Relaxed structures: I4/mmm TiGa3(112) on Pm-3m Sr3SnO(100)

1 cell of TiGa3(112) on 1 of Sr3SnO(100), with [1-10] along [010]; the film is strained by +0.6% and −3.3% in the plane and +0.7% along its normal. The learned potential PET-MAD placed the film on the substrate, for up to three pairs of terminations. DFT then relaxed up to 6 Å on each side of the interface, with the rest of the substrate held and the rest of the film rigid, and the same atoms of each slab alone.

The interface (18 Ga, 3 O, 3 Sn, 9 Sr and 6 Ti atoms), relaxed in r2SCAN+rVV10:
39
Lattice="5.1311 0 0 0 5.1311 0 0 0 40.32" pbc="T T F"
Sr 5.123 2.56 6.628
Sr 2.558 5.125 6.62
O 2.562 2.559 6.794
Sn 5.129 0 9.121
Sr 2.563 2.562 9.225
Sr 2.566 0 11.801
Sr 0 2.566 11.801
O 2.566 2.566 11.801
Sn 0 0 14.366
Sr 2.566 2.566 14.366
Sr 5.114 2.543 16.886
O 2.545 2.551 16.894
Sr 2.553 5.109 16.935
Sn 0.007 0.011 19.391
Sr 2.533 2.494 19.512
Ga 3.694 4.5 21.761
Ga 5.005 1.92 22.019
Ti 1.138 4.511 22.249
Ga 2.385 1.945 22.429
Ti 3.752 0.653 24.376
Ga 4.997 3.252 24.429
Ga 1.168 0.713 24.514
Ga 2.447 3.308 24.539
Ga 3.723 2.057 26.727
Ga 4.991 4.622 26.75
Ti 1.155 2.074 26.785
Ga 2.42 4.648 26.776
Ga 2.429 0.887 29.038
Ga 4.994 0.89 29.037
Ga 1.142 3.457 29.036
Ti 3.708 3.454 29.038
Ga 2.426 2.276 31.311
Ga 4.998 2.275 31.312
Ga 3.711 4.782 31.268
Ti 1.143 4.882 31.385
Ti 3.715 1.053 33.423
Ga 2.472 3.712 33.599
Ga 4.945 3.697 33.599
Ga 1.151 1.378 33.752

The slab of Pm-3m Sr3SnO(100) alone (3 O, 3 Sn and 9 Sr atoms), relaxed in r2SCAN+rVV10:
15
Lattice="5.1311 0 0 0 5.1311 0 0 0 26.88" pbc="T T F"
Sr 5.123 2.56 6.907
Sr 2.558 5.125 6.898
O 2.562 2.559 7.072
Sn 5.129 0 9.4
Sr 2.563 2.562 9.503
Sr 2.566 0 12.079
Sr 0 2.566 12.079
O 2.566 2.566 12.079
Sn 0 0 14.645
Sr 2.566 2.566 14.645
Sr 2.565 0 17.223
Sr 0 2.565 17.223
O 2.565 2.565 17.2
Sn 0 0 19.463
Sr 2.565 2.565 19.89

The strained slab of I4/mmm TiGa3(112) alone (18 Ga and 6 Ti atoms), relaxed in r2SCAN+rVV10:
24
Lattice="5.1311 0 0 0 5.1311 0 0 0 25.6" pbc="T T F"
Ga 3.668 4.259 6.826
Ga 2.345 1.84 7.023
Ga 4.993 1.842 7.024
Ti 1.103 4.449 7.256
Ti 3.669 0.644 9.279
Ga 1.103 0.782 9.392
Ga 2.391 3.258 9.363
Ga 4.946 3.258 9.363
Ga 3.668 2.032 11.635
Ti 1.102 2.062 11.677
Ga 2.379 4.615 11.65
Ga 4.956 4.615 11.651
Ga 2.386 0.879 13.93
Ga 4.951 0.882 13.93
Ga 1.099 3.449 13.928
Ti 3.665 3.446 13.93
Ga 2.383 2.268 16.203
Ga 4.955 2.267 16.204
Ga 3.667 4.774 16.16
Ti 1.1 4.874 16.277
Ti 3.672 1.045 18.316
Ga 2.429 3.703 18.491
Ga 4.902 3.689 18.491
Ga 1.107 1.37 18.644

The interface (18 Ga, 3 O, 3 Sn, 9 Sr and 6 Ti atoms), relaxed in r2SCAN+rVV10:
39
Lattice="5.1311 0 0 0 5.1311 0 0 0 40.32" pbc="T T F"
Sr 2.561 2.565 6.573
Sn 5.126 0.001 6.932
Sr 2.563 0.001 9.314
O 2.562 2.564 9.28
Sr 5.128 2.568 9.317
Sn 0 0 11.915
Sr 2.566 2.566 11.915
Sr 2.566 0 14.481
Sr 0 2.566 14.481
O 2.566 2.566 14.481
Sr 2.566 2.557 16.997
Sn 0.001 0.005 17.06
Sr 2.567 0.005 19.453
Sr 0.001 2.612 19.62
O 2.567 2.537 19.825
Ti 2.567 2.585 21.891
Ga 1.266 5.012 22.215
Ga 3.866 5.012 22.215
Ga 0.001 2.301 22.497
Ga 2.566 3.971 24.421
Ga 1.303 1.38 24.576
Ga 3.828 1.381 24.576
Ti 0 4.004 24.588
Ti 2.566 0.231 26.792
Ga 1.282 2.815 26.81
Ga 3.85 2.814 26.81
Ga 0 0.219 26.85
Ga 2.564 1.63 29.086
Ti 5.13 1.627 29.089
Ga 1.285 4.194 29.088
Ga 3.85 4.191 29.089
Ga 0.001 2.955 31.319
Ga 1.288 0.448 31.363
Ga 3.848 0.45 31.362
Ti 2.564 3.055 31.435
Ti 0.005 4.357 33.474
Ga 1.236 1.87 33.65
Ga 3.894 1.885 33.65
Ga 2.572 4.682 33.803

The slab of Pm-3m Sr3SnO(100) alone (3 O, 3 Sn and 9 Sr atoms), relaxed in r2SCAN+rVV10:
15
Lattice="5.1311 0 0 0 5.1311 0 0 0 26.88" pbc="T T F"
Sr 2.561 2.565 6.897
Sn 5.126 0.001 7.256
Sr 2.563 0.001 9.637
O 2.562 2.564 9.604
Sr 5.128 2.568 9.64
Sn 0 0 12.239
Sr 2.566 2.566 12.239
Sr 2.566 0 14.804
Sr 0 2.566 14.804
O 2.566 2.566 14.804
Sn 0.001 0.001 17.434
Sr 2.566 2.566 17.375
O 2.568 2.567 19.808
Sr 2.567 0.001 19.982
Sr 0 2.568 19.979
